Relaxed surfaces of Sc6Sn2O (Fm-3m)

Miller indices refer to the conventional cell with roughly a = 8.9 Å. A slab's termination, or an adsorbate's site, needn't be the most stable one. Unless it was free, the lattice is the bulk crystal's, which may come from another functional.

A (100) slab with Sc2Sn2 beyond the crystal's formula (O2Sc14Sn6, net moment 9.5 μB), relaxed in r2SCAN:
22
Lattice="6.333 0 0 0 6.333 0 0 0 23.8814" pbc="T T F"
Sc 0 0 7.367
Sn 3.167 0 7.542
Sn 0 3.167 7.542
Sc 3.167 3.167 7.46
O 3.167 3.167 9.632
Sc 1.567 1.567 9.678
Sc 4.766 1.567 9.678
Sc 1.567 4.766 9.678
Sc 4.766 4.766 9.678
Sn 3.167 0 11.941
Sn 0 3.167 11.941
Sc 3.167 3.167 11.924
Sc 0 0 11.957
O 0 0 14.249
Sc 1.6 1.6 14.203
Sc 4.733 1.6 14.203
Sc 1.6 4.733 14.203
Sc 4.733 4.733 14.203
Sn 3.167 0 16.34
Sn 0 3.167 16.34
Sc 0 0 16.421
Sc 3.167 3.167 16.515

A (100) slab with Sc16Sn8 beyond the crystal's formula (O2Sc28Sn12, net moment 18.7 μB), relaxed in r2SCAN:
42
Lattice="8.9562 0 0 0 8.9562 0 0 0 23.8814" pbc="T T F"
Sc 0 0 7.301
Sc 0 4.478 7.303
Sc 4.478 4.478 7.31
Sc 4.478 0 7.436
Sn 2.242 2.24 7.519
Sn 6.715 2.24 7.519
Sn 2.242 6.716 7.519
Sn 6.715 6.716 7.519
Sc 2.217 0 9.65
O 4.478 0 9.596
Sc 6.739 0 9.65
Sc 0 2.238 9.644
Sc 0 6.718 9.644
Sc 4.478 2.264 9.668
Sc 2.255 4.478 9.664
Sc 6.701 4.478 9.664
Sc 4.478 6.693 9.668
Sc 0 0 11.933
Sc 4.478 0 11.898
Sn 2.246 2.239 11.941
Sn 6.71 2.239 11.941
Sc 0 4.478 11.948
Sn 2.246 6.717 11.941
Sn 6.71 6.717 11.941
Sc 4.478 4.478 11.984
Sc 2.255 0 14.218
Sc 6.701 0 14.218
Sc 0 2.24 14.237
Sc 4.478 2.215 14.214
Sc 2.217 4.478 14.232
Sc 6.739 4.478 14.232
Sc 0 6.716 14.237
Sc 4.478 6.742 14.214
O 4.478 4.478 14.285
Sn 2.242 2.238 16.362
Sn 6.715 2.238 16.362
Sc 4.478 4.478 16.446
Sn 2.242 6.719 16.362
Sn 6.715 6.719 16.362
Sc 0 0 16.578
Sc 4.478 0 16.571
Sc 0 4.478 16.58

A (100) slab with Sc2Sn4 beyond the crystal's formula (O4Sc26Sn12, net moment 13.8 μB), relaxed in r2SCAN:
42
Lattice="8.9562 0 0 0 8.9562 0 0 0 23.8814" pbc="T T F"
Sc 0 0 7.294
Sc 4.478 4.478 7.297
Sc 0 4.478 7.458
Sn 2.177 2.304 7.566
Sn 6.779 2.304 7.566
Sn 2.177 6.652 7.566
Sn 6.779 6.652 7.566
Sc 2.303 0 9.544
Sc 6.653 0 9.544
Sc 4.478 2.183 9.556
Sc 4.478 6.773 9.556
Sc 0 2.229 9.665
O 0 4.478 9.71
Sc 2.256 4.478 9.674
Sc 6.7 4.478 9.674
Sc 0 6.727 9.665
O 4.478 0 9.823
Sc 0 0 11.883
Sn 2.239 2.225 11.941
Sn 6.717 2.225 11.941
Sc 0 4.478 11.949
Sc 4.478 4.478 11.933
Sn 2.239 6.732 11.941
Sn 6.717 6.732 11.941
Sc 4.478 0 11.998
O 0 0 14.058
Sc 4.478 2.229 14.217
Sc 2.222 4.478 14.208
O 4.478 4.478 14.171
Sc 6.734 4.478 14.208
Sc 4.478 6.727 14.217
Sc 2.175 0 14.338
Sc 6.781 0 14.338
Sc 0 2.183 14.325
Sc 0 6.773 14.325
Sn 2.301 2.304 16.316
Sn 6.655 2.304 16.316
Sn 2.301 6.652 16.316
Sn 6.655 6.652 16.316
Sc 4.478 4.478 16.423
Sc 4.478 0 16.587
Sc 0 4.478 16.585
